Relaxed structures from a DFT study of these cases:
- the reaction Hf(NMe2)4 → C8H23HfN4* + H* (by C-H scission; Hf(NMe2)4 = tetrakis(dimethylamido)hafnium) at a full inhibitor layer of butanethiol (bound by BuSH → C4H9S* + ½ H2; 5.7 per nm²), less one molecule per cell, on bare Ru(0001)
- tetrakis(dimethylamido)hafnium adsorbed on a full inhibitor layer of butanethiol (bound by BuSH → C4H9S* + ½ H2; 5.7 per nm²), less one molecule per cell, on bare Ru(0001)
- the reaction Hf(NMe2)4 → Hf(NMe2)3* + NMe2* (Hf(NMe2)4 = tetrakis(dimethylamido)hafnium) at a full inhibitor layer of butanethiol (bound by BuSH → C4H9S* + ½ H2; 5.7 per nm²), less one molecule per cell, on bare Ru(0001)
- the reaction [C4H9S]* + Hf(NMe2)4 → NMe2* + [C4H9S]Hf(NMe2)3 (Hf(NMe2)4 = tetrakis(dimethylamido)hafnium) at a full inhibitor layer of butanethiol (bound by BuSH → C4H9S* + ½ H2; 5.7 per nm²), less one molecule per cell, on bare Ru(0001)
- the reaction Hf(NMe2)4 → C8H23HfN4* + H* (by C-H scission; Hf(NMe2)4 = tetrakis(dimethylamido)hafnium) at a full inhibitor layer of butanethiol (bound by BuSH → C4H9S* + ½ H2; 5.7 per nm²) on bare Ru(0001)
- tetrakis(dimethylamido)hafnium adsorbed on a full inhibitor layer of butanethiol (bound by BuSH → C4H9S* + ½ H2; 5.7 per nm²) on bare Ru(0001)
- the reaction [C4H9S]* + Hf(NMe2)4 → NMe2* + [C4H9S]Hf(NMe2)3 (Hf(NMe2)4 = tetrakis(dimethylamido)hafnium) at a full inhibitor layer of butanethiol (bound by BuSH → C4H9S* + ½ H2; 5.7 per nm²) on bare Ru(0001)
- the reaction Hf(NMe2)4 → Hf(NMe2)3* + NMe2* (Hf(NMe2)4 = tetrakis(dimethylamido)hafnium) at a full inhibitor layer of butanethiol (bound by BuSH → C4H9S* + ½ H2; 5.7 per nm²) on bare Ru(0001)

They can include metastable forms and reference structures, such as a clean host or a free molecule. Learned potentials proposed many of the starting structures, and made any amorphous part.

A slab (C32H72Ru100S8), relaxed in r2SCAN+rVV10 with the first 50 atoms held:
212
Lattice="13.485 0 0 -6.7425 11.6784 0 0 0 27.5" pbc="T T F"
Ru 0 1.557 6
Ru 2.697 1.557 6
Ru 5.394 1.557 6
Ru 8.091 1.557 6
Ru 10.788 1.557 6
Ru -1.349 3.893 6
Ru 1.348 3.893 6
Ru 4.045 3.893 6
Ru 6.742 3.893 6
Ru 9.439 3.893 6
Ru -2.697 6.229 6
Ru 0 6.229 6
Ru 2.697 6.229 6
Ru 5.394 6.229 6
Ru 8.091 6.229 6
Ru -4.046 8.564 6
Ru -1.349 8.564 6
Ru 1.348 8.564 6
Ru 4.045 8.564 6
Ru 6.742 8.564 6
Ru -5.394 10.9 6
Ru -2.697 10.9 6
Ru 0 10.9 6
Ru 2.697 10.9 6
Ru 5.394 10.9 6
Ru 1.348 0.779 8.126
Ru 4.045 0.779 8.126
Ru 6.742 0.779 8.126
Ru 9.439 0.779 8.126
Ru 12.136 0.779 8.126
Ru 0 3.114 8.126
Ru 2.697 3.114 8.126
Ru 5.394 3.114 8.126
Ru 8.091 3.114 8.126
Ru 10.788 3.114 8.126
Ru -1.349 5.45 8.126
Ru 1.348 5.45 8.126
Ru 4.045 5.45 8.126
Ru 6.742 5.45 8.126
Ru 9.439 5.45 8.126
Ru -2.697 7.786 8.126
Ru 0 7.786 8.126
Ru 2.697 7.786 8.126
Ru 5.394 7.786 8.126
Ru 8.091 7.786 8.126
Ru -4.046 10.121 8.126
Ru -1.349 10.121 8.126
Ru 1.348 10.121 8.126
Ru 4.045 10.121 8.126
Ru 6.742 10.121 8.126
Ru 0.011 1.545 10.246
Ru 5.388 1.556 10.239
Ru 10.79 1.557 10.232
Ru -1.361 3.888 10.245
Ru 6.739 3.9 10.246
Ru -2.704 6.242 10.225
Ru -0.004 6.223 10.235
Ru 5.402 6.234 10.248
Ru 8.094 6.228 10.248
Ru -4.046 8.573 10.234
Ru 4.05 8.561 10.232
Ru 0.003 10.908 10.249
Ru 2.705 10.907 10.243
Ru 5.398 10.897 10.249
Ru 2.687 1.563 10.264
Ru 8.092 1.553 10.257
Ru 1.36 3.886 10.255
Ru 4.041 3.891 10.257
Ru 9.444 3.892 10.254
Ru 2.696 6.23 10.262
Ru -1.357 8.557 10.253
Ru 1.353 8.557 10.251
Ru 6.742 8.564 10.26
Ru -5.387 10.907 10.258
Ru -2.706 10.904 10.25
Ru 9.429 0.748 12.328
Ru 12.182 0.746 12.332
Ru 1.345 0.771 12.31
Ru 4.017 0.769 12.332
Ru 6.777 0.779 12.323
Ru 0.011 3.111 12.317
Ru 5.41 3.109 12.311
Ru 10.797 3.096 12.32
Ru 8.081 3.162 12.315
Ru -1.354 5.447 12.29
Ru 4.045 5.424 12.321
Ru 9.432 5.424 12.314
Ru 1.325 5.467 12.312
Ru 6.745 5.467 12.28
Ru -2.693 7.76 12.319
Ru 0.006 7.789 12.32
Ru 2.694 7.77 12.322
Ru 5.428 7.764 12.343
Ru 8.066 7.776 12.322
Ru -1.341 10.122 12.307
Ru 1.326 10.124 12.31
Ru 4.052 10.115 12.311
Ru -4.056 10.158 12.345
Ru 6.753 10.165 12.292
Ru 2.702 3.143 12.37
S 5.379 1.536 14.022
S 10.822 1.49 14.02
S -4.069 8.57 14.012
S 4.047 8.566 14.007
S -0.167 4.631 14.06
S 0.024 9.316 14.051
S 3.589 4.322 14.326
S 8.699 4.371 14.271
H 7.503 6.364 14.993
H 2.357 6.229 15.22
H 6.557 4.902 15.332
H -3.651 10.926 15.349
C 7.558 5.34 15.374
H -1.953 4.154 15.551
C 2.598 5.231 15.597
H 5.987 9.857 15.577
H 3.808 1.886 15.747
C -0.956 4.566 15.724
H 1.666 4.677 15.705
C 11.286 1.196 15.784
C 4.84 1.525 15.782
H -1.678 6.581 15.792
C 4.122 8.847 15.827
C -4.278 8.948 15.812
C 0.436 9.367 15.842
H 1.735 11.078 15.847
H 0.043 11.459 15.793
H 11.337 0.109 15.885
H 12.302 1.595 15.86
H 8.127 9.043 15.937
H 1.262 8.665 15.979
H 3.465 9.699 16.018
H 4.833 0.472 16.063
H 6.122 8.189 16.103
C -3.566 10.233 16.195
H -0.365 3.86 16.318
H -0.016 6.398 16.33
H 3.702 7.957 16.299
C 5.551 9.111 16.255
H -2.495 10.034 16.327
C 0.763 10.788 16.266
H 5.625 3.401 16.442
C -1.008 5.934 16.373
H -3.931 8.067 16.359
H -0.442 8.979 16.365
H 10.124 2.864 16.481
H 6.748 2.064 16.631
C 5.692 2.347 16.724
H 9.219 5.591 16.693
H 9.382 1.31 16.779
C 10.343 1.835 16.786
C 8.166 5.29 16.768
H 4.268 5.822 16.839
C 3.332 5.255 16.926
H 8.168 4.255 17.129
H 3.617 4.232 17.192
H -5.201 11.14 17.237
H 7.475 7.217 17.404
C -4.154 10.89 17.443
H 3.097 0.167 17.609
C 5.675 9.597 17.7
C -1.465 5.841 17.827
H 6.403 5.902 17.829
C 7.46 6.187 17.773
H 2.265 6.892 17.846
H 5.211 10.586 17.777
C 0.732 10.978 17.781
H -2.468 5.404 17.866
H 6.736 9.748 17.925
H 7.551 0.37 18.003
H 1.483 5.337 18.011
C 2.461 5.83 18.041
H -2.094 7.907 17.986
C 10.944 1.838 18.192
C 5.215 2.156 18.163
H 4.142 2.374 18.216
H 11.905 2.365 18.165
H 2.819 10.579 18.177
H -0.247 10.659 18.159
H 5.318 1.101 18.44
H -0.813 5.146 18.37
H 1.783 9.162 18.351
H 11.173 0.812 18.502
C -1.456 7.196 18.519
H -0.445 7.613 18.543
C 1.838 10.241 18.519
H 4.004 8.517 18.587
H -4.541 9.074 18.587
H 5.551 7.689 18.718
C 5.072 8.668 18.745
C -4.053 10.046 18.708
H 9.763 3.502 18.92
H 5.782 4.09 18.953
H -3.009 9.857 18.969
H 7.039 2.862 19.098
H 9.142 6.44 19.114
C 10.028 2.485 19.22
C 5.961 3.032 19.158
C 8.091 6.138 19.158
H 9.101 1.916 19.327
C 3.071 5.652 19.425
H 4.056 6.117 19.489
H -1.817 7.132 19.548
H 8.053 5.13 19.576
H 1.787 10.408 19.597
H -4.523 10.546 19.558
H 3.191 4.591 19.659
H 5.2 9.074 19.751
H 7.584 6.808 19.856
H 10.5 2.538 20.202
H 5.646 2.834 20.184
H 2.442 6.096 20.2

A slab (C40H96HfN4Ru100S8, net moment 0.9 μB), relaxed in r2SCAN+rVV10 with the first 50 atoms held:
249
Lattice="13.485 0 0 -6.7425 11.6784 0 0 0 32.5" pbc="T T F"
Ru 0 1.557 6
Ru 2.697 1.557 6
Ru 5.394 1.557 6
Ru 8.091 1.557 6
Ru 10.788 1.557 6
Ru -1.349 3.893 6
Ru 1.348 3.893 6
Ru 4.045 3.893 6
Ru 6.742 3.893 6
Ru 9.439 3.893 6
Ru -2.697 6.229 6
Ru 0 6.229 6
Ru 2.697 6.229 6
Ru 5.394 6.229 6
Ru 8.091 6.229 6
Ru -4.046 8.564 6
Ru -1.349 8.564 6
Ru 1.348 8.564 6
Ru 4.045 8.564 6
Ru 6.742 8.564 6
Ru -5.394 10.9 6
Ru -2.697 10.9 6
Ru 0 10.9 6
Ru 2.697 10.9 6
Ru 5.394 10.9 6
Ru 1.348 0.779 8.126
Ru 4.045 0.779 8.126
Ru 6.742 0.779 8.126
Ru 9.439 0.779 8.126
Ru 12.136 0.779 8.126
Ru 0 3.114 8.126
Ru 2.697 3.114 8.126
Ru 5.394 3.114 8.126
Ru 8.091 3.114 8.126
Ru 10.788 3.114 8.126
Ru -1.349 5.45 8.126
Ru 1.348 5.45 8.126
Ru 4.045 5.45 8.126
Ru 6.742 5.45 8.126
Ru 9.439 5.45 8.126
Ru -2.697 7.786 8.126
Ru 0 7.786 8.126
Ru 2.697 7.786 8.126
Ru 5.394 7.786 8.126
Ru 8.091 7.786 8.126
Ru -4.046 10.121 8.126
Ru -1.349 10.121 8.126
Ru 1.348 10.121 8.126
Ru 4.045 10.121 8.126
Ru 6.742 10.121 8.126
Ru 0.01 1.544 10.242
Ru 5.388 1.555 10.233
Ru 8.089 1.554 10.243
Ru 10.79 1.556 10.232
Ru -1.36 3.886 10.248
Ru 6.739 3.9 10.245
Ru -2.701 6.242 10.225
Ru -0.005 6.225 10.232
Ru 5.402 6.236 10.248
Ru 8.092 6.229 10.245
Ru -4.045 8.572 10.227
Ru 1.354 8.555 10.249
Ru 4.049 8.561 10.231
Ru 0.002 10.908 10.249
Ru 2.704 10.906 10.242
Ru 2.685 1.56 10.269
Ru 1.359 3.885 10.25
Ru 4.043 3.89 10.254
Ru 9.446 3.889 10.257
Ru 2.697 6.231 10.26
Ru -1.355 8.558 10.253
Ru 6.741 8.565 10.257
Ru -5.383 10.909 10.269
Ru -2.705 10.903 10.262
Ru 5.397 10.9 10.256
Ru 12.186 0.739 12.343
Ru 1.319 0.788 12.329
Ru 6.788 0.776 12.317
Ru 9.434 0.763 12.311
Ru 0.017 3.116 12.31
Ru 5.41 3.11 12.308
Ru 10.795 3.105 12.321
Ru 8.083 3.159 12.31
Ru -1.35 5.447 12.293
Ru 4.047 5.425 12.32
Ru 9.429 5.427 12.309
Ru 1.331 5.47 12.304
Ru 6.747 5.466 12.279
Ru -2.684 7.754 12.318
Ru 0.006 7.799 12.321
Ru 2.697 7.768 12.322
Ru 5.429 7.762 12.343
Ru 8.066 7.774 12.317
Ru -1.332 10.109 12.308
Ru 1.341 10.128 12.314
Ru 4.05 10.12 12.314
Ru 6.746 10.153 12.293
Ru 4.043 0.784 12.362
Ru 2.702 3.154 12.363
Ru -4.059 10.13 12.386
H 2.71 0.01 13.392
S 10.785 1.447 14.032
S 5.427 1.544 14.03
S -4.069 8.506 14.017
S 4.041 8.56 14.005
S -0.16 4.619 14.058
S 0.028 9.32 14.058
S 3.589 4.303 14.317
S 8.662 4.389 14.262
H 7.417 6.35 15.003
H 6.487 4.865 15.279
H 2.352 6.181 15.266
C 7.48 5.317 15.358
H -1.936 3.951 15.468
H -3.576 10.756 15.531
C 2.617 5.181 15.623
H 3.146 11.605 15.619
H 3.842 1.986 15.726
C -0.97 4.409 15.691
H 5.703 10.069 15.714
C 10.5 0.82 15.758
C 4.818 1.493 15.764
H 1.695 4.618 15.766
H -1.793 6.375 15.846
C -4.37 8.807 15.814
C 4.017 8.758 15.835
H 8.037 8.973 15.87
C 0.195 9.074 15.876
H 4.664 0.437 15.986
H 1.055 8.411 16.007
H 3.217 9.476 16.044
H 11.481 0.526 16.133
H 8.908 2.189 16.165
H 3.737 7.787 16.244
H 6.083 8.424 16.192
H -0.706 8.536 16.18
H -0.438 11.074 16.216
H -0.347 3.708 16.255
H -4.126 7.874 16.329
C 5.363 9.235 16.341
C -3.613 10.015 16.336
H 1.288 10.864 16.345
C -1.114 5.727 16.416
H -0.143 6.235 16.442
H 5.823 3.222 16.512
C 9.835 1.856 16.641
H -2.577 9.74 16.566
C 0.328 10.4 16.602
H 6.762 1.743 16.651
H 10.473 2.743 16.689
H 9.103 5.551 16.732
C 5.751 2.156 16.751
C 8.051 5.239 16.767
H 4.348 5.761 16.772
C 3.416 5.198 16.913
H 1.583 2.53 17.019
H 8.056 4.195 17.099
H -0.04 0.764 17.174
H 3.721 4.174 17.157
H -5.29 10.974 17.234
H 7.283 7.13 17.406
H -1.081 2.132 17.593
C -4.298 10.638 17.552
H -2.589 5.025 17.822
C -1.618 5.531 17.842
H 6.259 5.775 17.819
C 7.304 6.099 17.773
C 5.329 9.663 17.808
H 2.439 6.845 17.883
H 4.638 10.508 17.902
H -3.759 11.544 17.85
C -0.443 1.346 18.014
H -2.384 7.546 18.042
H 8.555 0.934 18.121
C 9.564 1.352 18.067
C 1.556 2.596 18.103
H 1.633 5.306 18.105
C 2.62 5.783 18.077
H 6.316 10.043 18.091
C 0.188 10.28 18.12
C 5.248 1.976 18.18
H 4.194 2.264 18.227
H 10.238 0.523 18.306
H 5.268 0.911 18.437
H -0.934 4.856 18.372
H 1.35 8.468 18.423
H -0.779 9.82 18.357
H -4.942 8.769 18.463
H 0.157 11.286 18.547
H 12.419 0.682 18.614
H 2.362 3.075 18.637
C -1.736 6.853 18.586
H 3.901 8.213 18.562
H 2.28 9.959 18.56
H -0.757 7.329 18.688
H 5.579 7.704 18.685
C -4.441 9.699 18.744
N 0.624 1.912 18.818
C 4.913 8.561 18.767
C 1.313 9.499 18.78
H 9.165 3.338 18.85
H 5.984 3.848 18.963
C 9.735 2.446 19.116
H 8.97 6.383 19.128
H 7.108 2.503 19.158
C 6.053 2.781 19.187
H 10.783 2.752 19.198
C 7.925 6.066 19.164
H -3.467 9.434 19.166
C 3.313 5.604 19.423
H 4.34 5.972 19.396
H -5.041 10.155 19.536
H 7.898 5.06 19.588
H -2.154 6.73 19.588
H 3.357 4.548 19.705
H 4.935 8.897 19.805
H 7.401 6.731 19.856
H 1.197 9.466 19.866
H 9.4 2.121 20.105
H 5.7 2.636 20.21
H 2.791 6.139 20.222
H 2.683 0.132 20.531
H 0.882 4.499 20.539
H 4.675 10.929 20.482
H 4.125 1.137 20.604
H -0.726 5.218 20.639
H 11.374 0.988 20.797
Hf 0.53 1.781 20.911
C 11.708 0.026 21.206
C 3.247 0.816 21.179
C 0.015 4.635 21.2
H 6.696 9.63 21.373
N 13.137 0.042 21.457
N 2.422 1.94 21.581
N -0.518 3.355 21.63
H 3.998 3.318 21.86
H 10.965 3.992 21.853
H 3.602 0.232 22.042
C 6.872 10.488 22.037
H 0.348 5.246 22.052
H 4.391 11.533 22.128
H -5.54 10.545 22.231
C 3.131 2.9 22.392
C -1.715 3.499 22.421
H 11.404 2.524 22.748
H 2.473 3.727 22.665
H 6.37 10.271 22.991
H 3.506 2.446 23.32
H -1.533 4.105 23.32
